Relaxed structures from a DFT study of Nb on Al's site at the coherent twin boundary on (111) in Al (Fm-3m)

They can include metastable forms, forms that only their symmetry keeps from distorting, and reference structures, such as a clean host or a free molecule. Many lattices were held, and may come from another functional. Learned potentials proposed many of the starting structures, and made any amorphous part.

A periodic cell with the fault and a point defect at one site (191 Al and 1 Nb atoms), relaxed in r2SCAN:
192
Lattice="8.4618 -4.8854 0 0 9.7708 0 0 0 36.9409" pbc="T T T"
Al 5.603 -3.235 2.279
Al 1.404 -0.81 2.252
Al 4.208 -0.795 2.271
Al 7.046 -0.843 2.271
Al 0 1.621 2.252
Al 5.669 1.638 2.271
Al 2.858 1.65 2.279
Al 1.416 4.042 2.271
Al 4.253 4.09 2.271
Al 7.058 4.075 2.252
Al 0 6.47 2.279
Al 2.793 6.524 2.271
Al 7.043 -4.066 4.556
Al 2.813 -1.624 4.586
Al 5.629 -1.624 4.583
Al 1.419 0.819 4.556
Al 4.241 0.822 4.583
Al 7.054 0.802 4.583
Al 0 3.248 4.586
Al 2.833 3.261 4.583
Al 5.649 3.262 4.586
Al 1.408 5.687 4.583
Al 4.221 5.708 4.583
Al 0 8.133 4.556
Al 4.228 -2.441 6.88
Al 7.051 -2.446 6.878
Al 0 0 6.86
Al 2.818 0.002 6.878
Al 5.641 0 6.885
Al 1.411 2.44 6.878
Al 4.234 2.445 6.88
Al 7.054 2.444 6.878
Al 0 4.882 6.88
Al 2.821 4.885 6.885
Al 5.643 4.887 6.878
Al 1.408 7.329 6.878
Al 5.642 -3.257 9.202
Al 1.41 -0.814 9.198
Al 4.23 -0.814 9.201
Al 7.052 -0.815 9.201
Al 0 1.628 9.198
Al 2.82 1.628 9.202
Al 5.642 1.629 9.201
Al 1.41 4.071 9.201
Al 4.232 4.071 9.201
Al 7.052 4.071 9.198
Al 0 6.514 9.202
Al 2.82 6.514 9.201
Al 4.23 -2.442 11.519
Al 7.051 -2.44 11.52
Al 0 0 11.526
Al 2.823 0 11.52
Al 5.641 0 11.521
Al 1.411 2.445 11.52
Al 4.231 2.443 11.519
Al 7.05 2.441 11.52
Al 0 4.885 11.519
Al 2.821 4.885 11.521
Al 5.638 4.885 11.52
Al 1.412 7.326 11.52
Al 7.05 -4.07 13.82
Al 2.822 -1.629 13.82
Al 5.641 -1.628 13.819
Al 1.412 0.815 13.82
Al 4.231 0.815 13.819
Al 7.052 0.814 13.819
Al 0 3.258 13.82
Al 2.821 3.257 13.819
Al 5.64 3.256 13.82
Al 1.41 5.699 13.819
Al 4.231 5.7 13.819
Al 0 8.14 13.82
Al 5.64 -3.256 16.125
Al 1.41 -0.814 16.124
Al 4.23 -0.814 16.125
Al 7.051 -0.815 16.125
Al 0 1.628 16.124
Al 2.822 1.629 16.125
Al 5.642 1.629 16.125
Al 1.41 4.071 16.125
Al 4.231 4.072 16.125
Al 7.052 4.071 16.124
Al 0 6.513 16.125
Al 2.82 6.514 16.125
Al 4.231 -2.443 18.427
Al 7.052 -2.444 18.427
Al 0 0 18.427
Al 2.82 0 18.427
Al 5.641 0 18.427
Al 1.41 2.442 18.427
Al 4.231 2.443 18.427
Al 7.052 2.444 18.427
Al 0 4.885 18.427
Al 2.821 4.885 18.427
Al 5.642 4.885 18.427
Al 1.41 7.329 18.427
Al 7.052 -4.071 20.73
Al 2.822 -1.629 20.729
Al 5.642 -1.629 20.729
Al 1.41 0.814 20.73
Al 4.23 0.814 20.729
Al 7.051 0.815 20.729
Al 0 3.258 20.729
Al 2.82 3.257 20.729
Al 5.64 3.256 20.729
Al 1.41 5.7 20.729
Al 4.231 5.699 20.729
Al 0 8.143 20.73
Al 5.64 -3.256 23.034
Al 1.412 -0.815 23.034
Al 4.231 -0.815 23.035
Al 7.052 -0.814 23.035
Al 0 1.631 23.034
Al 2.822 1.629 23.034
Al 5.641 1.628 23.035
Al 1.41 4.072 23.035
Al 4.231 4.071 23.035
Al 7.05 4.07 23.034
Al 0 6.513 23.034
Al 2.821 6.514 23.035
Al 4.231 -2.443 25.335
Al 7.05 -2.441 25.334
Al 0 0 25.328
Al 2.823 0 25.334
Al 5.641 0 25.333
Al 1.412 2.445 25.334
Al 4.23 2.442 25.335
Al 7.051 2.44 25.334
Al 0 4.886 25.335
Al 2.821 4.885 25.333
Al 5.638 4.886 25.334
Al 1.411 7.325 25.334
Al 7.052 -4.071 27.656
Al 2.82 -1.628 27.652
Al 5.642 -1.629 27.653
Al 1.41 0.814 27.656
Al 4.23 0.814 27.653
Al 7.052 0.815 27.653
Al 0 3.256 27.652
Al 2.82 3.256 27.653
Al 5.642 3.257 27.652
Al 1.41 5.7 27.653
Al 4.232 5.699 27.653
Al 0 8.142 27.656
Al 4.234 -2.445 29.974
Al 7.054 -2.444 29.976
Al 0 0 29.994
Al 2.818 -0.002 29.976
Al 5.641 0 29.969
Al 1.408 2.442 29.976
Al 4.228 2.441 29.974
Al 7.051 2.446 29.976
Al 0 4.889 29.974
Al 2.821 4.885 29.969
Al 5.643 4.884 29.976
Al 1.411 7.331 29.976
Al 5.649 -3.262 32.268
Al 1.419 -0.819 32.298
Al 4.241 -0.822 32.271
Al 7.054 -0.802 32.271
Al 0 1.638 32.298
Al 2.813 1.624 32.268
Al 5.629 1.624 32.271
Al 1.408 4.084 32.271
Al 4.221 4.063 32.271
Al 7.043 4.066 32.298
Al 0 6.523 32.268
Al 2.833 6.51 32.271
Al 7.058 -4.075 34.602
Al 2.858 -1.65 34.575
Al 5.669 -1.638 34.583
Al 1.404 0.81 34.602
Al 4.208 0.795 34.583
Al 7.046 0.843 34.583
Al 2.793 3.247 34.583
Al 5.603 3.235 34.575
Al 0 3.301 34.575
Al 1.416 5.729 34.583
Al 4.253 5.681 34.583
Al 0 8.15 34.602
Al 7.056 -2.45 36.897
Al 4.231 -2.443 36.897
Nb 0 0 36.897
Al 2.812 0 36.897
Al 5.641 0 36.897
Al 1.406 2.435 36.897
Al 4.231 2.443 36.897
Al 7.056 2.45 36.897
Al 0 4.885 36.897
Al 2.821 4.885 36.897
Al 5.65 4.885 36.897
Al 1.406 7.336 36.897
